Relaxed structures from a DFT study of SiH(NMe2)3 adsorbed on fluorinated monoclinic ZrO2(-111), with 18.0 F per nm²

They can include metastable forms and reference structures, such as a clean host or a free molecule. Learned potentials proposed many of the starting structures, and made any amorphous part.

A slab (C6F48H19N3O48SiZr36), relaxed in r2SCAN+rVV10 with the first 48 atoms held:
161
Lattice="11.9703 0 0 -4.9808 11.1149 0 0 0 32" pbc="T T F"
F 9.416 1.998 5.005
F 3.769 5.708 5.004
F -1.879 9.416 5
F 6.556 1.361 5.582
F 0.907 5.067 5.582
F 7.224 8.771 5.582
F 2.499 2.95 5.812
F 8.819 6.657 5.812
F 3.168 10.36 5.813
F -0.054 2.424 5.918
F 6.268 6.127 5.92
F 0.618 9.832 5.919
F 1.662 0.015 6.116
F 7.983 3.722 6.116
F 2.332 7.427 6.116
F 10.669 0.321 6.457
F 5.018 4.027 6.457
F -0.633 7.733 6.457
Zr 9.733 2.516 6.792
Zr 4.082 6.221 6.792
Zr -1.568 9.925 6.79
O 4.276 0.652 6.855
O -1.375 4.358 6.854
O 4.945 8.062 6.856
Zr 6.382 0.217 7.083
Zr 0.731 3.923 7.081
Zr 7.05 7.628 7.082
Zr 3.832 2.529 7.253
Zr -1.818 6.235 7.253
Zr 4.502 9.94 7.253
F 8.421 0.907 7.529
F 2.77 4.612 7.528
F -2.88 8.319 7.529
Zr 0.495 0.382 7.725
Zr 6.815 4.087 7.724
Zr 1.165 7.793 7.724
F 1.828 2.098 7.913
F 8.149 5.802 7.914
F 2.499 9.507 7.915
O 5.924 2.207 7.965
O 0.273 5.912 7.965
O 6.593 9.617 7.966
O -0.662 2.122 8.224
O 5.658 5.827 8.225
O 0.008 9.533 8.225
O 8.57 3.279 8.473
O 2.92 6.984 8.473
O -2.73 10.69 8.473
O 3.86 2.972 9.206
O -1.781 6.701 9.206
O 4.525 10.383 9.2
O 6.659 0.247 9.537
O 7.338 7.653 9.541
O 1.037 3.972 9.552
O 0.219 0.293 9.836
O 6.543 4.002 9.847
O 0.91 7.699 9.803
O 4.214 0.45 10.21
Zr 5.532 2.015 10.172
O -1.408 4.154 10.189
Zr -0.089 5.734 10.155
Zr 6.221 9.445 10.153
Zr -0.291 2.386 10.313
Zr 6.045 6.087 10.347
O 4.907 7.886 10.318
Zr 0.374 9.77 10.386
Zr 8.614 3.548 10.504
Zr 2.948 7.279 10.536
Zr -2.696 10.965 10.519
O 9.731 1.741 10.585
O 4.082 5.473 10.568
O -1.573 9.137 10.641
Zr 8.433 0.165 10.748
Zr 2.827 3.88 10.755
Zr -2.85 7.547 10.766
O 1.74 1.911 11.026
O 8.119 5.595 11.037
O 2.458 9.347 11.044
O 7.326 1.974 11.391
O 1.686 5.716 11.439
O -3.979 9.383 11.396
O 4.483 2.87 11.737
O -1.216 6.406 11.722
O 5.163 10.342 11.696
F 0.479 8.127 12.248
O -0.246 2.805 12.402
O 6.261 6.567 12.384
O 0.512 10.524 12.376
O 2.615 0.127 12.626
O 8.991 3.735 12.606
O 3.19 7.508 12.725
O 2.392 3.703 12.839
O 8.082 0.024 12.929
O -3.118 7.436 12.941
Zr 1.486 1.868 13.109
F 6.508 3.862 13.122
Zr 7.906 5.558 13.136
Zr 2.057 9.291 13.135
F 0.125 0.167 13.159
O 4.303 5.375 13.441
F 6.255 8.897 13.512
Zr 7.734 2.066 13.601
Zr 2.278 5.726 13.628
Zr -0.981 7.226 13.65
Zr -3.552 9.456 13.632
F 5.626 1.574 13.722
Zr 5.085 10.8 13.708
Zr 4.435 3.463 13.801
O 9.793 1.658 13.931
F 0.182 5.125 13.868
O -1.488 9.133 13.854
Zr -1.385 3.485 14.074
Zr 5.061 7.191 14.133
Zr -0.729 10.991 14.094
F -2.181 5.491 14.204
F 1.124 7.386 14.305
F 3.222 1.856 14.401
F 3.86 9.229 14.405
F 0.384 2.449 14.765
F 6.736 5.954 14.752
F 1.029 9.891 14.765
F 8.406 3.6 14.879
F -2.996 10.948 14.932
F 2.736 4.329 15.106
F 3.294 6.774 15.176
F 8.121 8.47 15.233
F 7.597 1.102 15.27
F 5.972 10.685 15.414
F 5.419 3.466 15.453
F -1.002 7.107 15.575
F 4.435 0.249 15.949
F 5.508 7.779 15.875
H 0.758 3.819 16.403
N -1.373 3.709 16.477
H 9.048 5.872 16.489
H 9.751 1.757 16.61
H -0.062 5.386 16.626
H -0.457 1.801 16.756
C -0.071 4.329 16.888
C 10.591 2.315 17.018
Si 9.272 4.716 17.36
H 6.526 2.264 17.466
H 5.818 4.541 17.553
N 7.816 3.901 17.672
H 6.988 5.856 17.67
H 8.194 1.822 17.789
C 7.425 2.55 18.02
H 0.06 4.24 17.968
C 6.755 4.85 18.024
H -1.349 7.115 17.95
H 10.513 2.332 18.11
N -2.049 5.336 18.813
C -1.281 6.564 18.888
H 7.196 2.473 19.094
H 6.605 4.896 19.112
H -0.218 6.378 19.099
H -1.67 7.203 19.689
H 9.214 3.742 19.973
C 9.887 4.597 20.058
H -1.089 4.227 20.351
H 9.523 5.234 20.873

A slab (C6F48H19N3O48SiZr36), relaxed in r2SCAN+rVV10 with the first 48 atoms held:
161
Lattice="11.9703 0 0 -4.9808 11.1149 0 0 0 32" pbc="T T F"
F 9.416 1.998 5.005
F 3.769 5.708 5.004
F -1.879 9.416 5
F 6.556 1.361 5.582
F 0.907 5.067 5.582
F 7.224 8.771 5.582
F 2.499 2.95 5.812
F 8.819 6.657 5.812
F 3.168 10.36 5.813
F -0.054 2.424 5.918
F 6.268 6.127 5.92
F 0.618 9.832 5.919
F 1.662 0.015 6.116
F 7.983 3.722 6.116
F 2.332 7.427 6.116
F 10.669 0.321 6.457
F 5.018 4.027 6.457
F -0.633 7.733 6.457
Zr 9.733 2.516 6.792
Zr 4.082 6.221 6.792
Zr -1.568 9.925 6.79
O 4.276 0.652 6.855
O -1.375 4.358 6.854
O 4.945 8.062 6.856
Zr 6.382 0.217 7.083
Zr 0.731 3.923 7.081
Zr 7.05 7.628 7.082
Zr 3.832 2.529 7.253
Zr -1.818 6.235 7.253
Zr 4.502 9.94 7.253
F 8.421 0.907 7.529
F 2.77 4.612 7.528
F -2.88 8.319 7.529
Zr 0.495 0.382 7.725
Zr 6.815 4.087 7.724
Zr 1.165 7.793 7.724
F 1.828 2.098 7.913
F 8.149 5.802 7.914
F 2.499 9.507 7.915
O 5.924 2.207 7.965
O 0.273 5.912 7.965
O 6.593 9.617 7.966
O -0.662 2.122 8.224
O 5.658 5.827 8.225
O 0.008 9.533 8.225
O 8.57 3.279 8.473
O 2.92 6.984 8.473
O -2.73 10.69 8.473
O 3.855 2.96 9.195
O -1.799 6.676 9.193
O 4.521 10.378 9.216
O 6.667 0.243 9.533
O 1.008 3.943 9.503
O 7.317 7.665 9.523
O 0.221 0.289 9.843
O 6.544 3.988 9.839
O 0.896 7.703 9.838
Zr 5.565 2.016 10.127
Zr -0.094 5.724 10.119
Zr 6.208 9.444 10.163
O 4.251 0.464 10.308
Zr -0.282 2.363 10.327
O -1.398 4.167 10.283
Zr 6.038 6.07 10.333
O 4.918 7.872 10.325
Zr 0.39 9.777 10.339
Zr 8.61 3.544 10.535
Zr 2.954 7.239 10.54
Zr -2.693 10.951 10.54
O 9.727 1.738 10.57
O 4.072 5.438 10.557
O -1.578 9.15 10.566
Zr 2.773 3.879 10.738
Zr -2.883 7.59 10.741
Zr 8.442 0.174 10.795
O 1.779 1.907 11.031
O 8.094 5.616 11.021
O 2.457 9.312 11.044
O 7.331 1.955 11.393
O 1.666 5.657 11.356
O -3.978 9.379 11.381
O 4.479 2.933 11.672
O -1.174 6.634 11.668
O 5.128 10.336 11.756
O -0.242 2.655 12.396
O 6.067 6.317 12.402
O 0.427 10.053 12.4
O 9.018 3.822 12.622
O 2.651 0.084 12.665
O 3.309 7.441 12.653
O 2.405 3.697 12.891
O -3.245 7.394 12.881
F 0.158 0.131 12.974
F 6.504 3.803 12.961
F 0.843 7.517 12.95
O 3.059 11.098 12.962
Zr 1.51 1.825 13.139
Zr 7.839 5.522 13.143
Zr 2.185 9.222 13.135
F -0.085 5.007 13.339
F 5.537 1.298 13.359
F 6.253 8.669 13.37
Zr 4.487 3.368 13.618
Zr -1.154 7.074 13.611
Zr 7.589 1.981 13.775
Zr 1.959 5.691 13.763
Zr -3.679 9.39 13.768
Zr 5.178 10.789 13.765
O 9.69 1.578 13.986
Zr -1.404 3.411 14.049
O 4.059 5.246 14.007
O -1.569 8.959 13.964
Zr 4.918 7.084 14.077
Zr -0.735 10.804 14.105
F 3.289 1.88 14.432
F -2.343 5.592 14.422
F 3.991 9.19 14.37
F 1.012 9.586 14.747
F 0.329 2.16 14.751
F 6.674 5.889 14.754
F 8.361 3.528 14.903
F 2.747 7.144 14.976
F 6.678 10.296 15.045
F -2.832 10.838 14.994
F 5.798 2.989 15.079
F 0.184 6.669 15.058
F 7.337 0.898 15.305
F 1.783 4.535 15.267
F 8.202 8.192 15.258
F -1.063 3.935 15.841
F 4.593 0.197 15.898
F 5.247 7.581 15.882
H 4.568 10.95 16.058
H 9.636 2.344 16.924
H 2.272 8.253 16.923
H 2.044 10.013 16.946
H 7.933 2.732 17.231
H 6.669 8.933 17.273
H -4.002 10.131 17.28
C 2.373 9.155 17.534
Si 4.556 10.777 17.627
C 8.851 2.336 17.679
C 7.128 9.729 17.856
N 3.738 9.341 17.99
N 8.655 1 18.189
H 4.292 7.32 18.227
N 6.164 10.768 18.177
H 0.529 1.276 18.27
H 1.687 9.058 18.387
H 9.165 3.028 18.472
H 6.621 1.177 18.719
C 4.231 8.25 18.803
H 7.535 9.291 18.777
C -0.226 0.769 18.885
C 7.589 0.91 19.164
H 10.984 1.494 19.171
H 5.22 8.481 19.193
H 2.539 11.013 19.562
H 3.561 8.078 19.656
H 0.27 0.417 19.798
H 7.774 1.594 20.002

A slab (C6F48H19N3O48SiZr36), relaxed in r2SCAN+rVV10 with the first 48 atoms held:
161
Lattice="11.9703 0 0 -4.9808 11.1149 0 0 0 32" pbc="T T F"
F 9.416 1.998 5.005
F 3.769 5.708 5.004
F -1.879 9.416 5
F 6.556 1.361 5.582
F 0.907 5.067 5.582
F 7.224 8.771 5.582
F 2.499 2.95 5.812
F 8.819 6.657 5.812
F 3.168 10.36 5.813
F -0.054 2.424 5.918
F 6.268 6.127 5.92
F 0.618 9.832 5.919
F 1.662 0.015 6.116
F 7.983 3.722 6.116
F 2.332 7.427 6.116
F 10.669 0.321 6.457
F 5.018 4.027 6.457
F -0.633 7.733 6.457
Zr 9.733 2.516 6.792
Zr 4.082 6.221 6.792
Zr -1.568 9.925 6.79
O 4.276 0.652 6.855
O -1.375 4.358 6.854
O 4.945 8.062 6.856
Zr 6.382 0.217 7.083
Zr 0.731 3.923 7.081
Zr 7.05 7.628 7.082
Zr 3.832 2.529 7.253
Zr -1.818 6.235 7.253
Zr 4.502 9.94 7.253
F 8.421 0.907 7.529
F 2.77 4.612 7.528
F -2.88 8.319 7.529
Zr 0.495 0.382 7.725
Zr 6.815 4.087 7.724
Zr 1.165 7.793 7.724
F 1.828 2.098 7.913
F 8.149 5.802 7.914
F 2.499 9.507 7.915
O 5.924 2.207 7.965
O 0.273 5.912 7.965
O 6.593 9.617 7.966
O -0.662 2.122 8.224
O 5.658 5.827 8.225
O 0.008 9.533 8.225
O 8.57 3.279 8.473
O 2.92 6.984 8.473
O -2.73 10.69 8.473
O 3.854 2.96 9.197
O -1.798 6.676 9.193
O 4.521 10.376 9.214
O 6.667 0.243 9.533
O 1.007 3.943 9.504
O 7.318 7.663 9.521
O 0.222 0.29 9.843
O 6.545 3.988 9.84
O 0.894 7.701 9.838
Zr 5.562 2.018 10.129
Zr -0.094 5.724 10.12
Zr 6.211 9.442 10.158
O 4.252 0.464 10.306
Zr -0.283 2.364 10.332
O -1.4 4.167 10.286
Zr 6.036 6.069 10.331
O 4.918 7.871 10.327
Zr 0.391 9.776 10.338
Zr 8.611 3.544 10.537
Zr 2.953 7.238 10.54
Zr -2.692 10.953 10.54
O 9.725 1.739 10.569
O 4.069 5.438 10.553
O -1.577 9.15 10.565
Zr 2.771 3.881 10.742
Zr -2.881 7.59 10.74
Zr 8.441 0.171 10.789
O 1.779 1.91 11.032
O 8.092 5.618 11.019
O 2.457 9.308 11.043
O 7.33 1.956 11.394
O 1.663 5.657 11.358
O -3.975 9.377 11.379
O 4.48 2.939 11.675
O -1.177 6.631 11.671
O 5.134 10.337 11.744
O -0.24 2.658 12.399
O 6.057 6.302 12.402
O 0.427 10.049 12.399
O 9.011 3.827 12.629
O 2.658 0.089 12.658
O 3.308 7.436 12.657
O 2.405 3.701 12.897
O -3.248 7.392 12.883
O 3.059 11.09 12.947
F 0.165 0.13 12.967
F 6.505 3.799 12.973
F 0.837 7.513 12.957
Zr 1.511 1.828 13.14
Zr 7.834 5.524 13.138
Zr 2.182 9.216 13.137
F 5.532 1.298 13.353
F -0.093 5.003 13.354
F 6.256 8.655 13.352
Zr 4.487 3.373 13.624
Zr -1.161 7.069 13.616
Zr 5.185 10.79 13.743
Zr 7.591 1.972 13.757
Zr 1.954 5.695 13.776
Zr -3.68 9.385 13.764
O 9.691 1.574 13.943
O 4.052 5.249 14.032
O -1.571 8.958 13.961
Zr -1.412 3.405 14.07
Zr 4.917 7.084 14.083
Zr -0.735 10.803 14.101
F 3.289 1.884 14.435
F -2.354 5.585 14.433
F 4.003 9.196 14.355
F 1.012 9.586 14.748
F 0.323 2.153 14.755
F 6.677 5.898 14.757
F 8.376 3.482 14.921
F 2.726 7.168 14.979
F 6.674 10.27 15.028
F -2.838 10.848 14.975
F 5.793 2.981 15.084
F 0.171 6.668 15.068
F 7.334 0.87 15.278
F 1.77 4.537 15.277
F 8.205 8.2 15.267
F 4.577 0.187 15.899
F -1.081 3.914 15.867
F 5.233 7.596 15.886
H 4.619 11.072 16.004
H 3.236 9.004 16.6
H 0.508 0.605 17.121
H 7.855 2.076 17.236
H 1.653 9.533 17.2
H -3.92 10.042 17.166
H 8.904 3.502 17.348
C 2.685 9.305 17.487
Si 9.727 0.059 17.566
C -4.459 10.812 17.725
C 8.621 2.566 17.835
N 9.775 1.699 18.014
H 6.602 8.307 18.048
N 6.167 10.372 18.046
N 3.316 10.446 18.114
H 2.667 8.439 18.163
H -0.69 3.159 18.269
H -3.886 11.02 18.64
C 6.149 9.071 18.691
C 10.813 2.328 18.81
H 8.177 2.817 18.809
H 5.126 8.77 18.913
H 6.598 0.058 19.126
H -0.389 1.61 19.086
C 2.651 10.868 19.33
H 6.711 9.103 19.634
H 10.382 2.73 19.736
H 8.157 0.595 19.78
H 2.622 10.053 20.065

A slab (C6F48H19N3O48SiZr36), relaxed in r2SCAN+rVV10 with the first 48 atoms held:
161
Lattice="11.9703 0 0 -4.9808 11.1149 0 0 0 32" pbc="T T F"
F 9.416 1.998 5.005
F 3.769 5.708 5.004
F -1.879 9.416 5
F 6.556 1.361 5.582
F 0.907 5.067 5.582
F 7.224 8.771 5.582
F 2.499 2.95 5.812
F 8.819 6.657 5.812
F 3.168 10.36 5.813
F -0.054 2.424 5.918
F 6.268 6.127 5.92
F 0.618 9.832 5.919
F 1.662 0.015 6.116
F 7.983 3.722 6.116
F 2.332 7.427 6.116
F 10.669 0.321 6.457
F 5.018 4.027 6.457
F -0.633 7.733 6.457
Zr 9.733 2.516 6.792
Zr 4.082 6.221 6.792
Zr -1.568 9.925 6.79
O 4.276 0.652 6.855
O -1.375 4.358 6.854
O 4.945 8.062 6.856
Zr 6.382 0.217 7.083
Zr 0.731 3.923 7.081
Zr 7.05 7.628 7.082
Zr 3.832 2.529 7.253
Zr -1.818 6.235 7.253
Zr 4.502 9.94 7.253
F 8.421 0.907 7.529
F 2.77 4.612 7.528
F -2.88 8.319 7.529
Zr 0.495 0.382 7.725
Zr 6.815 4.087 7.724
Zr 1.165 7.793 7.724
F 1.828 2.098 7.913
F 8.149 5.802 7.914
F 2.499 9.507 7.915
O 5.924 2.207 7.965
O 0.273 5.912 7.965
O 6.593 9.617 7.966
O -0.662 2.122 8.224
O 5.658 5.827 8.225
O 0.008 9.533 8.225
O 8.57 3.279 8.473
O 2.92 6.984 8.473
O -2.73 10.69 8.473
O 3.844 2.966 9.204
O -1.79 6.668 9.202
O 4.51 10.362 9.206
O 6.665 0.243 9.536
O 1.005 3.932 9.542
O 7.307 7.642 9.549
O 0.226 0.283 9.833
O 6.546 3.994 9.845
O 0.893 7.696 9.843
Zr 5.546 2.036 10.144
Zr -0.112 5.723 10.125
Zr 6.211 9.409 10.124
O 4.257 0.471 10.296
Zr -0.283 2.342 10.342
O -1.401 4.136 10.313
O 4.904 7.857 10.318
Zr 0.374 9.773 10.334
Zr 6.055 6.07 10.356
O -1.565 9.166 10.448
Zr 8.61 3.549 10.535
Zr 2.95 7.237 10.54
Zr -2.67 10.939 10.487
O 9.716 1.715 10.584
O 4.073 5.431 10.59
Zr 8.431 0.141 10.767
Zr 2.777 3.869 10.78
Zr -2.839 7.576 10.854
O 1.791 1.869 11.073
O 8.091 5.584 11.106
O 2.421 9.318 11.084
O 7.312 1.956 11.398
O 1.668 5.663 11.389
O -4.011 9.373 11.372
O 4.453 2.903 11.705
O -1.244 6.537 11.683
O 5.147 10.278 11.71
O -0.243 2.564 12.423
O 6.079 6.367 12.445
O 0.387 10.065 12.465
O 3.328 7.489 12.639
O -2.258 11.073 12.618
O 8.984 3.695 12.668
F 0.772 7.578 12.871
O 2.363 3.677 12.952
O 3.081 11.099 12.953
F 0.147 0.082 13.06
F 6.391 3.796 13.056
Zr 1.512 1.75 13.166
Zr 2.162 9.198 13.195
F -0.058 4.965 13.318
Zr 7.803 5.434 13.258
O 8.576 7.304 13.275
Zr -3.466 9.387 13.443
F 5.582 1.399 13.542
Zr -1.27 7.179 13.582
Zr 7.674 2.032 13.651
Zr 4.39 3.45 13.693
Zr 1.89 5.774 13.743
F 6.349 8.811 13.671
Zr 5.139 10.816 13.685
O 9.699 1.621 14.018
O 3.96 5.371 14
Zr 4.926 7.149 14.042
Zr -1.349 3.425 14.055
Zr -0.709 10.824 14.105
F 3.301 1.81 14.394
F -2.24 5.48 14.424
O -1.58 9.026 14.402
F 3.987 9.252 14.401
F 0.429 2.334 14.787
F 6.626 6.016 14.841
F 2.459 7.447 14.84
F 1.084 9.823 14.83
F -3.115 11.056 14.822
F 8.051 3.71 14.858
F 0.137 6.678 15
F 7.408 1.128 15.321
F 1.779 4.686 15.323
F 5.296 3.248 15.383
F 5.96 10.687 15.448
F 4.948 7.444 15.937
F -3.91 8.775 15.928
F 4.317 0.11 16.044
F -1.341 3.622 15.959
H 0.481 0.104 16.669
H -1.426 5.792 16.95
H -2.058 10.781 16.872
H 0.129 7.532 16.954
H -0.342 9.203 17.163
H 5.951 9.206 17.342
Si -3.237 8.735 17.398
C 1.081 0.317 17.546
H 1.46 1.336 17.488
H 8.895 6.027 17.537
N -1.874 7.776 17.518
C -0.475 8.2 17.565
N -2.726 10.498 17.617
C -2.034 6.325 17.681
H 5.491 7.831 18.331
C 6.112 8.728 18.305
H 0.49 0.186 18.45
N 7.519 8.381 18.494
H -0.09 8.165 18.593
H -1.719 6.006 18.682
C -2.025 10.719 18.915
H 3.188 0.664 19.002
H -1.106 10.144 18.95
H 5.783 9.409 19.1
H -2.689 10.418 19.724
H 7.236 6.77 19.821
C 7.777 7.722 19.762
H -3.13 7.52 19.888
H 7.443 8.349 20.598
